Relaxed structures: P63/m Ba4Ta2O9(0001) on P63mc AlN(0001)A

2 cells of Ba4Ta2O9(0001) on 8 of AlN(0001)A, with [11-20] along [11-20]; the film is strained by +2.2% and +2.2% in the plane and −2.3% along its normal. The learned potential PET-MAD placed the film on the substrate, for up to three pairs of terminations. DFT then relaxed up to 6 Å on each side of the interface, with the rest of the substrate held and the rest of the film rigid, and the same atoms of each slab alone.

The interface (72 Al, 24 Ba, 72 N, 54 O and 12 Ta atoms), relaxed in r2SCAN+rVV10:
234
Lattice="6.2031 0 0 0 10.7442 0 0 0 60.48" pbc="T T F"
Al 4.652 2.683 7.422
Al 1.55 8.056 7.422
N 4.652 1.018 8.263
N 3.21 3.516 8.266
N 6.093 3.517 8.267
N 1.55 6.39 8.263
N 0.108 8.888 8.266
N 2.991 8.889 8.267
N 1.548 0.893 8.508
N 4.65 6.265 8.508
Al 1.549 4.474 8.665
Al 4.651 9.846 8.665
Al 0.085 1.739 9.024
Al 3.015 1.738 9.024
Al 4.651 4.575 9.023
Al 3.187 7.111 9.024
Al 6.117 7.11 9.024
Al 1.55 9.947 9.023
N 1.549 4.475 10.681
N 4.651 9.847 10.681
N 3.11 1.794 10.888
N 6.194 1.795 10.887
N 4.651 4.465 10.887
N 0.009 7.166 10.888
N 3.092 7.167 10.887
N 1.549 9.837 10.887
Al 1.55 0.893 11.441
Al 4.651 0.88 11.424
Al 0.01 3.589 11.423
Al 3.088 3.586 11.421
Al 1.55 6.252 11.424
Al 4.652 6.265 11.441
Al 3.112 8.961 11.423
Al 6.19 8.958 11.421
N 1.551 0.895 13.317
N 4.652 0.895 13.317
N 0 3.581 13.317
N 3.102 3.581 13.317
N 1.551 6.267 13.317
N 4.652 6.267 13.317
N 0 8.954 13.317
N 3.102 8.954 13.317
Al 0 1.791 13.906
Al 3.102 1.791 13.906
Al 1.551 4.477 13.906
Al 4.652 4.477 13.906
Al 0 7.163 13.906
Al 3.102 7.163 13.906
Al 1.551 9.849 13.906
Al 4.652 9.849 13.906
N 0 1.791 15.803
N 3.102 1.791 15.803
N 1.551 4.477 15.803
N 4.652 4.477 15.803
N 0 7.163 15.803
N 3.102 7.163 15.803
N 1.551 9.849 15.803
N 4.652 9.849 15.803
Al 1.551 0.895 16.392
Al 4.652 0.895 16.392
Al 0 3.581 16.392
Al 3.102 3.581 16.392
Al 1.551 6.267 16.392
Al 4.652 6.267 16.392
Al 0 8.954 16.392
Al 3.102 8.954 16.392
N 1.551 0.895 18.289
N 4.652 0.895 18.289
N 0 3.581 18.289
N 3.102 3.581 18.289
N 1.551 6.267 18.289
N 4.652 6.267 18.289
N 0 8.954 18.289
N 3.102 8.954 18.289
Al 0 1.791 18.878
Al 3.102 1.791 18.878
Al 1.551 4.477 18.878
Al 4.652 4.477 18.878
Al 0 7.163 18.878
Al 3.102 7.163 18.878
Al 1.551 9.849 18.878
Al 4.652 9.849 18.878
N 0 1.791 20.775
N 3.102 1.791 20.775
N 1.551 4.477 20.775
N 4.652 4.477 20.775
N 0 7.163 20.775
N 3.102 7.163 20.775
N 1.551 9.849 20.775
N 4.652 9.849 20.775
Al 1.551 0.895 21.364
Al 4.652 0.895 21.364
Al 0 3.581 21.364
Al 3.102 3.581 21.364
Al 1.551 6.267 21.364
Al 4.652 6.267 21.364
Al 0 8.954 21.364
Al 3.102 8.954 21.364
N 1.551 0.895 23.261
N 4.652 0.895 23.261
N 0 3.581 23.261
N 3.102 3.581 23.261
N 1.551 6.267 23.261
N 4.652 6.267 23.261
N 0 8.954 23.261
N 3.102 8.954 23.261
Al 6.195 1.797 23.836
Al 1.537 4.485 23.839
Al 4.66 4.48 23.83
Al 1.554 9.835 23.848
Al 3.107 1.784 23.873
Al 0.008 7.169 23.906
Al 3.099 7.167 23.859
Al 4.655 9.841 23.866
N 6.184 1.798 25.71
N 1.509 4.499 25.704
N 4.655 4.487 25.695
N 3.115 7.162 25.74
N 1.569 9.831 25.722
N 4.673 9.828 25.745
N 3.094 1.775 25.832
N 0.018 7.171 25.889
Al 1.475 0.851 26.232
Al 3.071 3.677 26.255
Al 4.625 6.242 26.304
Al 4.724 0.822 26.385
Al 6.19 3.592 26.382
Al 1.63 6.229 26.415
Al 0.022 9.037 26.446
Al 3.128 8.952 26.426
Al 3.075 1.828 27.972
N 1.509 0.919 28.142
N 3.05 3.592 28.082
N 6.048 3.525 28.218
N 4.674 6.226 28.222
Al 0.038 7.184 28.232
N 4.599 0.968 28.251
N 1.626 6.342 28.306
N 3.07 8.921 28.258
N 0.18 8.958 28.323
Al 6.151 1.763 28.705
Al 4.529 4.408 28.71
Al 3.199 7.218 28.834
Al 1.676 9.929 28.808
Ba 1.431 4.387 29.901
O 4.056 4.283 30.536
O 0.182 1.839 30.598
O 3.353 6.99 30.679
O 1.853 10.313 30.681
Ba 3.758 1.597 31.016
Ba 0.881 7.869 31.364
O 5.306 10.058 31.384
O 6.031 5.651 31.532
Ta 0.531 0.393 31.82
Ta 4.199 5.703 31.85
O 1.79 1.481 33.134
O 2.481 6.21 33.178
O 5.414 1.069 33.345
O 4.239 4.337 33.334
O 4.926 7.045 33.367
Ba 3.814 9.436 33.399
O 1.031 9.715 33.356
Ba 0.71 4.072 33.516
Ta 0.683 0.533 34.769
Ta 3.784 5.936 34.763
Ba 3.789 2.341 35.214
Ba 0.688 7.713 35.214
O 2.35 0.133 35.597
O 0.215 2.167 35.632
O 2.589 4.709 35.605
O 5.451 5.505 35.597
O 3.317 7.539 35.632
O 5.691 10.082 35.605
Ba 0.686 4.131 37.303
Ba 3.787 9.503 37.303
O 4.259 0.721 38.979
O 2.124 2.75 38.999
O 4.978 3.557 38.995
O 1.157 6.093 38.979
O 5.225 8.122 38.999
O 1.877 8.929 38.995
Ba 0.679 0.552 39.388
Ba 3.781 5.924 39.388
Ta 3.784 2.343 39.831
Ta 0.683 7.715 39.831
O 2.643 1.287 41.314
O 5.268 1.876 41.313
O 3.444 3.865 41.311
Ba 0.677 4.133 41.311
O 5.745 6.659 41.314
O 2.166 7.248 41.313
O 0.342 9.237 41.311
Ba 3.779 9.506 41.311
Ta 3.78 2.347 42.795
Ta 0.678 7.719 42.795
Ba 0.679 0.554 43.236
Ba 3.78 5.926 43.236
O 2.118 2.755 43.623
O 4.976 3.559 43.631
O 5.22 8.127 43.623
O 1.875 8.931 43.631
O 4.255 0.727 43.651
O 1.153 6.099 43.651
Ba 0.682 4.133 45.321
Ba 3.784 9.505 45.321
O 2.35 0.136 47.024
O 0.215 2.167 46.99
O 2.589 4.711 47.017
O 5.451 5.508 47.024
O 3.317 7.54 46.99
O 5.691 10.083 47.017
Ba 3.788 2.342 47.407
Ba 0.686 7.714 47.407
Ta 0.686 0.549 47.85
Ta 3.788 5.921 47.85
Ba 3.779 9.503 49.222
O 4.109 4.437 49.349
O 2.301 6.455 49.307
O 4.928 7.028 49.305
O 1.059 9.765 49.337
O 5.43 0.952 49.364
O 1.825 1.599 49.358
Ba 0.695 4.141 49.573
Ta 0.719 0.55 50.838
Ta 3.779 5.969 50.823
Ba 0.691 7.577 51.151
Ba 3.808 2.534 51.275
O 0.173 2.118 51.642
O 2.537 4.827 51.592
O 5.395 5.505 51.606
O 2.441 0.213 51.69
O 3.354 7.68 51.672
O 5.844 9.98 51.794
Ba 3.818 9.552 53.066

The strained slab of P63/m Ba4Ta2O9(0001) alone (24 Ba, 54 O and 12 Ta atoms), relaxed in r2SCAN+rVV10:
90
Lattice="6.2031 0 0 0 10.7442 0 0 0 38.4" pbc="T T F"
Ba 0.748 4.183 7.444
O 2.757 4.598 8.724
O 0.265 2.304 8.847
O 5.553 5.577 8.82
O 2.314 0.138 8.905
O 3.278 7.481 8.86
O 5.665 10.176 8.926
Ba 0.718 7.896 9.27
Ba 3.807 2.206 9.392
Ta 0.695 0.591 9.693
Ta 3.832 5.92 9.671
Ba 3.815 9.514 10.958
O 2.337 6.314 11.145
O 4.936 6.969 11.148
O 5.418 1.069 11.205
O 1.838 1.647 11.209
O 4.173 4.387 11.169
O 1.032 9.801 11.172
Ba 0.685 4.116 11.31
Ta 0.704 0.536 12.673
Ta 3.798 5.916 12.654
Ba 3.802 2.334 13.102
Ba 0.7 7.706 13.102
O 2.363 0.126 13.486
O 0.228 2.16 13.52
O 2.602 4.702 13.494
O 5.464 5.498 13.486
O 3.33 7.532 13.52
O 5.704 10.075 13.494
Ba 0.699 4.124 15.191
Ba 3.8 9.496 15.191
O 4.272 0.714 16.868
O 2.137 2.743 16.888
O 4.991 3.55 16.883
O 1.17 6.086 16.868
O 5.238 8.115 16.888
O 1.89 8.922 16.883
Ba 0.692 0.545 17.277
Ba 3.794 5.918 17.277
Ta 3.797 2.337 17.72
Ta 0.695 7.709 17.72
O 2.656 1.28 19.202
O 5.28 1.869 19.202
O 3.457 3.858 19.2
Ba 0.69 4.127 19.2
O 5.758 6.652 19.202
O 2.179 7.241 19.202
O 0.355 9.231 19.2
Ba 3.792 9.499 19.2
Ta 3.793 2.34 20.683
Ta 0.691 7.712 20.683
Ba 0.692 0.547 21.125
Ba 3.793 5.919 21.125
O 4.268 0.72 21.54
O 2.131 2.748 21.511
O 4.989 3.552 21.52
O 1.166 6.092 21.54
O 5.233 8.12 21.511
O 1.888 8.924 21.52
Ba 0.695 4.126 23.209
Ba 3.796 9.498 23.209
O 2.362 0.129 24.913
O 0.228 2.16 24.879
O 2.602 4.704 24.905
O 5.464 5.501 24.913
O 3.329 7.533 24.879
O 5.704 10.076 24.905
Ba 3.801 2.335 25.295
Ba 0.699 7.707 25.295
Ta 0.699 0.542 25.739
Ta 3.801 5.914 25.739
Ba 3.792 9.496 27.11
O 1.838 1.592 27.246
O 4.122 4.43 27.238
O 2.314 6.448 27.196
O 4.941 7.021 27.194
O 1.072 9.758 27.226
O 5.443 0.945 27.252
Ba 0.708 4.134 27.461
Ta 0.732 0.543 28.726
Ta 3.792 5.962 28.711
Ba 0.704 7.571 29.039
Ba 3.821 2.527 29.163
O 0.186 2.111 29.53
O 2.55 4.821 29.48
O 5.408 5.498 29.495
O 2.454 0.206 29.578
O 3.367 7.673 29.561
O 5.857 9.973 29.683
Ba 3.831 9.545 30.954
